Relaxed surfaces of C7Zr8Pb3 (P-3m1)

Miller indices refer to the conventional cell with roughly a = 3.4 Å, c = 29.8 Å. A slab's termination, or an adsorbate's site, needn't be the most stable one. Unless it was free, the lattice is the bulk crystal's, which may come from another functional.

A (0001) slab (7 C, 3 Pb and 8 Zr atoms), relaxed in r2SCAN with the first 13 atoms held:
18
Lattice="3.3608 0 0 -1.6804 2.9105 0 0 0 42.0277" pbc="T T F"
Zr 0 1.94 13.238
C 0 0 14.376
Zr 1.68 0.97 15.878
C 0 1.94 17.14
Zr 0 0 18.544
C 1.68 0.97 19.858
Zr 0 1.94 21.225
C 0 0 22.567
Zr 1.68 0.97 23.909
C 0 1.94 25.276
Zr 0 0 26.591
C 1.68 0.97 27.995
Zr 0 1.94 29.256
Pb 0 0 7.86
Pb 1.68 0.97 10.676
C 0 0 30.756
Zr 1.68 0.97 31.903
Pb 0 1.94 34.618

A (10-13) slab (28 C, 12 Pb and 32 Zr atoms), relaxed in r2SCAN with the first 27 atoms held:
72
Lattice="3.3608 0 0 1.6804 31.3739 0 0 0 26.115" pbc="T T F"
C 1.68 23.461 11.115
Zr 1.68 30.503 11.135
C 3.361 6.247 11.177
Zr 1.68 4.534 11.691
Zr 3.361 21.979 11.696
C 3.361 28.944 11.693
C 1.68 20.266 12.209
C 3.361 3.053 12.272
Zr 1.68 27.385 12.252
Zr 1.68 1.434 12.813
Zr 3.361 18.903 12.824
C 3.361 25.802 12.803
Pb 1.68 16.106 13.024
Pb 3.361 12.852 13.091
Pb 1.68 9.598 13.158
Zr 3.361 6.8 13.358
Zr 1.68 24.269 13.369
C 1.68 31.276 13.379
C 3.361 22.651 13.91
Zr 3.361 29.693 13.931
C 1.68 5.437 13.973
Zr 3.361 3.724 14.487
Zr 1.68 21.169 14.491
C 1.68 28.134 14.489
C 3.361 19.456 15.005
Zr 3.361 26.575 15.047
C 1.68 2.243 15.068
Pb 1.68 10.87 7.022
Pb 3.361 13.59 7.209
Zr 3.361 8.347 7.865
Zr 1.68 25.669 7.98
C 3.361 1.214 8.056
C 1.68 7.066 8.375
C 3.361 24.296 8.36
Zr 3.361 31.3 8.41
Zr 3.361 5.384 9.045
Zr 1.68 22.712 9.025
C 1.68 29.663 8.993
C 1.68 3.984 9.499
C 3.361 21.119 9.481
Zr 3.361 28.254 9.533
C 1.68 26.566 9.933
Zr 3.361 2.259 9.962
Zr 1.68 19.743 10.021
Pb 3.361 16.987 10.104
Pb 3.361 10.534 10.207
Pb 1.68 13.949 10.161
C 1.68 0.702 10.579
Zr 1.68 7.675 10.58
Zr 3.361 25.064 10.636
Zr 3.361 0.639 15.546
Zr 1.68 18.029 15.601
C 1.68 24.997 15.605
Pb 3.361 15.237 15.847
Pb 1.68 11.733 15.965
Pb 3.361 8.708 16.09
Zr 1.68 5.958 16.165
Zr 3.361 23.439 16.225
C 3.361 30.511 16.249
Zr 1.68 28.822 16.649
C 3.361 4.584 16.703
C 1.68 21.703 16.691
Zr 3.361 20.303 17.139
Zr 1.68 2.99 17.159
C 3.361 27.413 17.189
C 3.361 1.407 17.823
C 1.68 18.582 17.803
Zr 1.68 25.774 17.772
C 3.361 24.486 18.127
Zr 1.68 0.033 18.203
Zr 3.361 17.286 18.309
Pb 1.68 14.435 18.508

A (10-12) slab (28 C, 12 Pb and 32 Zr atoms), relaxed in r2SCAN with the first 28 atoms held:
72
Lattice="3.3608 0 0 0 30.6915 0 0 0 26.3658" pbc="T T F"
C 1.68 4.409 11.133
Pb 1.68 14.242 11.056
C 0 29.587 11.056
Pb 0 11.007 11.419
Zr 0 22.652 11.692
Zr 0 2.846 11.819
Zr 1.68 28.085 11.754
Zr 1.68 8.24 11.873
C 1.68 20.993 12.36
C 0 26.56 12.447
C 1.68 1.372 12.522
C 0 6.938 12.609
Zr 0 19.692 13.097
Zr 1.68 25.085 13.15
Zr 0 30.537 13.215
Zr 1.68 5.279 13.277
Pb 1.68 16.924 13.55
C 0 23.522 13.837
Pb 0 13.69 13.913
C 1.68 29.035 13.913
C 0 3.857 13.99
Pb 1.68 10.455 14.277
Zr 1.68 22.1 14.55
Zr 0 27.533 14.611
Zr 1.68 2.294 14.677
Zr 0 7.688 14.73
C 0 20.441 15.218
C 1.68 26.007 15.305
Zr 0 0.821 7.717
Pb 1.68 18.059 7.709
Zr 1.68 6.376 7.781
Pb 0 15.193 8.234
C 1.68 30.229 8.198
C 0 5.011 8.284
C 0 24.375 8.405
Pb 1.68 11.536 8.521
Zr 1.68 23.2 8.871
Zr 0 28.603 9.04
Zr 1.68 3.506 9.086
Zr 0 8.823 9.059
C 0 1.921 9.584
C 0 21.529 9.607
C 1.68 27.253 9.622
C 1.68 7.461 9.732
Zr 1.68 20.293 10.178
Zr 0 25.617 10.238
Zr 1.68 0.405 10.441
Zr 0 5.907 10.486
Pb 0 17.516 10.515
C 1.68 24.104 10.984
C 0 0.795 15.373
C 1.68 6.447 15.44
Zr 1.68 19.069 15.91
Zr 0 24.5 15.927
Zr 1.68 30.004 16.12
Zr 0 4.742 16.213
Pb 0 16.283 16.571
C 1.68 3.32 16.729
C 0 28.347 16.743
Pb 1.68 12.807 16.76
C 1.68 23.003 16.765
Pb 0 9.998 17.222
Zr 0 21.428 17.276
Zr 1.68 27.003 17.322
Zr 0 1.782 17.463
Zr 1.68 7.189 17.603
C 1.68 0.552 17.942
C 0 6.133 18.072
C 1.68 19.891 18.102
C 0 25.374 18.171
Zr 0 18.623 18.584
Zr 1.68 24.09 18.647

A (10-12) slab (28 C, 12 Pb and 32 Zr atoms), relaxed in r2SCAN with the first 26 atoms held:
72
Lattice="3.3608 0 0 0 30.6915 0 0 0 26.1444" pbc="T T F"
Zr 1.68 22.1 11.071
Zr 0 27.533 11.133
Zr 1.68 2.294 11.198
Zr 0 7.688 11.251
C 0 20.441 11.739
C 1.68 26.007 11.826
C 0 0.82 11.901
C 1.68 6.386 11.988
Zr 1.68 19.14 12.475
Zr 0 24.533 12.529
Zr 1.68 29.985 12.594
Zr 0 4.727 12.656
Pb 0 16.372 12.929
C 1.68 22.97 13.215
Pb 1.68 13.138 13.292
C 0 28.483 13.292
C 1.68 3.305 13.369
Pb 0 9.903 13.656
Zr 0 21.548 13.929
Zr 1.68 26.981 13.99
Zr 0 1.742 14.055
Zr 1.68 7.136 14.109
C 1.68 19.889 14.596
C 0 25.455 14.684
C 1.68 0.268 14.759
C 0 5.834 14.846
Pb 1.68 13.441 7.363
Pb 0 10.698 7.466
C 1.68 23.759 7.774
C 0 29.276 7.816
C 1.68 4.148 7.92
Zr 0 22.586 8.258
Zr 0 2.854 8.409
Zr 1.68 28.021 8.368
Zr 1.68 8.21 8.456
C 1.68 20.906 9.001
C 0 26.574 9.036
C 1.68 1.381 9.111
C 0 7.043 9.139
Zr 0 19.689 9.623
Zr 1.68 25.043 9.619
Zr 1.68 5.276 9.747
Zr 0 30.549 9.698
Pb 1.68 16.925 9.976
Pb 0 13.943 10.262
C 0 23.521 10.37
C 1.68 29.029 10.442
C 0 3.854 10.505
Pb 1.68 10.538 10.616
Zr 0 18.518 15.288
Zr 1.68 23.912 15.311
Zr 0 29.432 15.372
Zr 1.68 4.217 15.478
Pb 1.68 15.752 15.822
C 0 22.436 16.129
C 1.68 27.917 16.214
C 0 2.726 16.267
Pb 0 12.373 16.312
Pb 1.68 9.301 16.664
Zr 1.68 20.853 16.684
Zr 0 26.377 16.725
Zr 1.68 1.201 16.812
Zr 0 6.597 16.964
C 0 19.281 17.442
C 1.68 24.826 17.512
C 1.68 5.194 17.642
C 0 30.323 17.571
Zr 0 23.492 18.026
Zr 1.68 18.019 18.082
Zr 1.68 29.001 18.1
Zr 0 3.766 18.184
Pb 0 15.225 18.538

A (10-11) slab (28 C, 12 Pb and 32 Zr atoms), relaxed in r2SCAN with the first 27 atoms held:
72
Lattice="3.3608 0 0 1.6804 30.2746 0 0 0 26.4281" pbc="T T F"
Pb 3.361 11.532 11.064
C 1.68 21.562 11.058
C 1.68 4.936 11.402
Zr 1.68 25.71 11.459
Zr 1.68 8.819 11.777
C 1.68 29.715 11.846
Zr 3.361 20.336 11.914
Zr 3.361 3.445 12.232
C 3.361 24.219 12.29
C 3.361 7.593 12.633
Pb 1.68 17.623 12.627
Zr 3.361 28.286 12.682
C 1.68 2.044 13.072
Zr 1.68 22.871 13.134
Pb 3.361 14.438 13.294
Zr 1.68 6.005 13.454
C 1.68 26.832 13.517
Zr 3.361 0.59 13.906
Pb 1.68 11.252 13.961
C 3.361 21.282 13.955
C 3.361 4.656 14.299
Zr 3.361 25.43 14.356
Zr 3.361 8.54 14.674
C 3.361 29.435 14.743
Zr 1.68 20.056 14.811
Zr 1.68 3.165 15.129
C 1.68 23.94 15.187
Pb 3.361 14.219 7.379
Pb 1.68 11.521 7.848
Zr 1.68 6.574 7.877
C 1.68 27.155 8.037
Zr 3.361 1.068 8.337
C 3.361 21.59 8.423
C 3.361 5.27 8.508
Zr 3.361 25.955 8.624
Zr 3.361 9.12 8.934
C 3.361 30.16 8.947
Zr 1.68 20.588 8.988
Zr 1.68 3.848 9.467
C 1.68 24.511 9.503
Pb 3.361 17.812 9.648
C 1.68 7.835 9.72
Zr 1.68 28.488 9.749
C 3.361 2.341 10.093
Pb 1.68 14.947 10.218
Zr 3.361 23.134 10.163
Zr 3.361 6.371 10.623
C 3.361 27.143 10.623
Zr 1.68 0.846 11.078
C 1.68 7.372 15.497
Zr 1.68 28.031 15.51
Pb 3.361 17.348 15.577
C 3.361 1.736 15.965
Zr 3.361 22.496 15.972
Zr 3.361 5.756 16.429
Pb 1.68 14.145 16.409
C 3.361 26.531 16.495
Zr 1.68 0.392 16.843
Pb 3.361 11.164 16.913
C 1.68 21.02 16.881
C 1.68 4.387 17.075
Zr 1.68 25.024 17.121
Zr 1.68 8.338 17.574
C 1.68 28.99 17.643
Zr 3.361 19.73 17.688
Zr 3.361 2.929 17.963
C 3.361 7.336 18.139
C 3.361 23.6 18.085
Zr 3.361 27.806 18.251
Pb 1.68 16.993 18.354
C 1.68 1.733 18.544
Zr 1.68 22.301 18.714
